Relaxed structures: amorphous Si76La24 oxide

A learned potential made each cell by melting and quenching, and DFT then relaxed it at 0 K.

A cell of the glass, with its volume free (La8O64Si26), relaxed in r2SCAN+rVV10:
98
Lattice="11.1926 0 0 0 11.1926 0 0 0 11.1926" pbc="T T T"
O 2.218 9.153 0.063
La 4.141 10.494 0.223
O 0.641 4.07 0.387
O 7.483 4.382 0.365
Si 2.041 4.887 0.429
Si 1.36 7.889 0.602
O 6.915 10.715 0.648
O 2.081 6.456 0.816
O 10.613 10.341 0.887
O 3.204 4.011 1.131
O 3.685 0.928 1.37
La 9.656 3.326 1.433
La 5.468 4.853 1.544
La 9.563 7.975 1.615
O 9.022 1.146 1.73
Si 10.397 0.367 1.92
O 0.392 1.491 1.915
O 5.815 6.968 2.23
O 0.892 8.152 2.216
Si 6.948 10.415 2.26
O 5.486 9.633 2.383
O 9.708 5.815 2.535
La 2.419 2.285 2.649
O 3.441 8.227 2.603
Si 5.048 8.148 2.931
O 8.084 9.463 2.859
O 6.095 3.078 3.152
O 6.835 0.437 3.328
Si 2.037 8.546 3.298
O 1.93 4.479 3.512
O 10.429 10.861 3.462
O 9.357 3.502 3.63
O 1.846 10.153 3.584
Si 9.463 5.063 3.959
Si 6.342 1.819 4.068
Si 0.523 10.638 4.396
O 5.152 8.028 4.545
O 8.126 5.688 4.657
O 1.846 7.825 4.742
O 4.934 1.328 4.793
O 4.071 5.522 4.777
Si 2.685 4.628 4.884
O 10.644 5.323 5.065
O 3.107 3.057 5.223
O 0.976 0.681 5.309
La 8.219 10.247 5.261
O 7.379 1.799 5.377
O 11.176 9.441 5.395
Si 4.824 6.761 5.522
O 8.181 8.136 5.668
O 9.765 1.183 5.942
Si 7.775 6.618 5.931
Si 4.167 2.101 5.972
Si 1.006 8.353 6.056
O 1.83 5.109 6.201
O 6.2 6.339 6.226
Si 0.297 5.566 6.382
Si 8.521 2.094 6.477
O 3.803 7.302 6.616
Si 0.078 0.996 6.678
O 8.762 3.66 6.67
O 0.213 7.148 6.733
O 5.177 3.035 6.862
O 3.441 1.046 6.98
O 6.635 10.486 6.989
O 1.94 8.958 7.247
O 0.613 2.374 7.26
O 8.53 6.139 7.308
O 10.832 4.879 7.738
O 11.115 10.984 7.719
Si 9.19 4.764 7.769
Si 3.331 8.27 7.772
O 8.313 1.508 7.989
O 4.346 9.464 8.04
O 4.282 5.149 8.235
Si 4.896 3.674 8.324
Si 5.719 10.301 8.255
Si 3.579 1.093 8.605
O 5.036 0.455 9.002
O 3.712 2.706 8.978
O 3.137 7.377 9.102
O 6.225 3.669 9.213
La 1.013 3.023 9.311
O 8.809 4.319 9.272
O 2.368 0.545 9.499
Si 8.903 1.224 9.486
Si 3.717 5.92 9.575
O 6.374 9.61 9.582
O 10.443 1.555 9.845
O 8.702 10.827 9.814
La 0.274 10.224 9.894
O 2.379 5.004 9.971
Si 7.547 3.692 10.125
O 7.969 2.148 10.444
Si 7.623 9.864 10.593
O 4.755 5.91 10.756
O 11.185 7.868 10.959
O 8.262 8.518 11.079

A cell of the glass, with its volume free (La8O64Si26), relaxed in r2SCAN+rVV10:
98
Lattice="11.1767 0 0 0 11.1767 0 0 0 11.1767" pbc="T T T"
O 0.176 10.091 0.146
O 7.351 1.183 0.316
O 4.103 4.412 0.341
Si 9.7 6.489 0.32
O 0.225 1.4 0.449
La 1.587 8.274 0.423
O 8.519 5.425 0.571
O 9.19 7.991 0.636
Si 3.761 5.79 1.008
Si 3.57 0.134 1.103
O 5.147 11.079 1.115
O 7.382 9.772 1.166
Si 6.732 0.102 1.306
O 0.642 3.764 1.297
Si 7.105 5.936 1.251
O 2.15 5.977 1.296
O 2.742 9.927 1.3
O 10.885 6.19 1.359
Si 8.197 8.56 1.782
Si 0.873 5.21 1.915
O 6.515 4.685 2.048
O 2.94 1.083 2.24
O 7.348 7.23 2.275
La 0.775 0.005 2.52
O 4.441 6.042 2.453
O 0.406 8.614 2.512
O 6.95 0.45 2.877
O 9.012 8.96 3.142
Si 5.333 4.861 3.226
O 9.419 1.431 3.299
O 0.936 5.277 3.521
O 4.515 3.559 3.644
Si 10.475 8.342 3.635
O 0.716 2.06 3.698
Si 7.864 1.265 3.901
O 9.967 3.965 3.971
O 10.093 6.798 4.075
Si 10.421 2.4 4.184
O 7.342 2.68 4.365
Si 10.747 5.324 4.413
La 3.158 1.943 4.525
O 6.043 5.47 4.534
O 1.809 10.906 4.661
O 10.881 9.287 4.905
O 2.093 8.273 5.005
La 6.923 7.56 5.138
O 8.1 0.335 5.244
O 4.737 7.918 5.16
Si 1.254 9.599 5.385
O 2.912 5.941 5.625
Si 3.331 7.5 5.736
O 10.186 1.922 5.787
O 1.874 3.416 5.9
O 10.788 5.217 6.029
O 4.976 1.446 6.139
La 6.421 3.68 6.127
O 8.068 5.717 6.203
Si 8.951 0.994 6.456
Si 2.781 4.618 6.54
O 4.25 4.046 6.882
Si 9.448 5.608 6.982
O 1.262 9.734 7.019
O 6.855 8.632 7.127
O 3.205 7.947 7.344
O 9.537 10.908 7.31
O 8.174 1.962 7.47
O 9.961 7.082 7.492
Si 4.916 1.059 7.691
La 0.299 3.31 7.891
O 2.038 4.853 7.983
O 5.258 10.675 8.015
O 9.463 4.466 8.093
Si 2.093 8.829 8.069
O 3.282 1.128 8.186
Si 6.266 9.439 8.358
O 5.656 2.176 8.647
Si 10.584 7.647 8.835
Si 9.084 10.382 8.77
O 1.031 7.889 8.912
O 5.066 5.789 9.041
O 9.895 9.054 9.136
O 7.524 10.254 9.079
O 2.7 9.793 9.244
O 0.967 0.538 9.26
La 3.843 3.797 9.344
Si 2.587 0.257 9.363
O 5.556 8.47 9.479
O 9.623 0.37 9.827
La 7.98 2.461 9.78
O 1.553 3.157 10.016
O 10.38 6.58 10.044
Si 5.235 6.989 10.058
O 10.171 3.195 10.294
Si 11.109 0.242 10.502
O 3.211 0.716 10.77
Si 0.374 2.97 11.085
O 3.891 7.079 11.105
O 6.361 6.593 11.175

A cell of the glass, with its volume free (La8O64Si26), relaxed in r2SCAN+rVV10:
98
Lattice="11.3248 0 0 0 11.3248 0 0 0 11.3248" pbc="T T T"
Si 1.005 0.983 0.041
Si 6.536 6.399 0.32
O 4.97 6.863 0.322
O 11.205 8.834 0.251
O 2.527 7.851 0.443
Si 0.935 7.627 0.509
O 7.436 7.64 0.756
O 1.937 2.035 0.921
O 0.757 11.081 1.027
O 9.327 10.728 1.091
Si 10.801 10.118 1.216
O 6.354 10.876 1.152
La 7.832 1.532 1.288
O 1.184 4.548 1.35
Si 5.358 4.01 1.399
O 6.572 5.148 1.393
O 5.875 2.571 2.028
Si 1.2 3.059 2.018
O 0.707 7.248 2.126
O 11.033 2.441 2.216
La 7.72 9.141 2.202
O 4.194 4.394 2.467
O 8.591 3.414 2.723
O 10.886 9.56 2.755
O 9.43 7.406 2.883
Si 10.895 7.97 3.086
La 2.729 5.997 3.225
Si 10.021 3.061 3.341
O 1.944 3.16 3.434
La 4.061 2.072 3.588
O 4.037 7.791 3.572
O 6.743 7.532 3.703
La 8.322 5.631 4.027
O 10.684 4.31 4.093
O 9.719 1.755 4.351
Si 5.382 8.046 4.372
O 0.127 7.851 4.588
O 5.688 9.688 4.623
O 2.715 0.488 4.781
O 3.979 3.509 5.271
O 2.1 5.795 5.44
O 6.625 5.214 5.492
Si 9.111 1.933 5.831
La 1.184 3.898 5.779
O 5.467 0.677 5.893
O 7.511 2.187 5.884
O 5.164 7.467 5.92
Si 0.107 8.709 5.938
O 1.465 9.58 5.903
O 9.377 6.517 5.98
Si 2.468 10.887 6.03
Si 5.348 10.369 6.052
O 10.167 9.649 6.265
O 9.791 3.293 6.394
O 3.818 10.002 6.456
Si 5.901 6.123 6.556
O 9.516 0.719 6.765
Si 4.169 3.82 6.825
Si 6.326 1.695 6.877
O 4.595 5.356 7.206
O 0.187 7.632 7.188
Si 10.191 6.624 7.328
O 6.296 9.873 7.253
O 2.014 0.388 7.371
O 5.366 2.851 7.459
La 2.899 7.664 7.491
Si 9.889 10.673 7.515
O 2.813 3.477 7.599
O 10.897 5.147 7.692
O 6.789 6.677 7.779
Si 9.763 3.97 7.866
O 6.908 0.888 8.139
O 8.335 4.565 8.301
O 8.63 10.195 8.385
Si 7.079 10.619 8.481
O 11.136 10.859 8.502
O 9.254 6.952 8.643
Si 1.436 10.891 8.69
O 10.257 2.795 8.823
Si 7.873 6.071 8.802
O 2.047 9.441 8.751
O 3.83 7.48 9.415
La 3.586 2.643 9.861
O 6.526 10.278 9.923
O 1.768 0.575 9.98
O 1.698 3.985 10.145
O 7.168 5.916 10.223
Si 9.976 2.787 10.427
O 4.704 0.749 10.69
O 8.458 2.498 10.774
O 0.579 6.381 10.886
Si 3.96 7.934 10.945
O 10.907 1.587 10.979
O 10.494 4.212 11.01
Si 0.705 4.771 11.076
Si 5.448 10.728 11.106
O 4.823 3.843 11.225
O 4.468 9.438 11.24
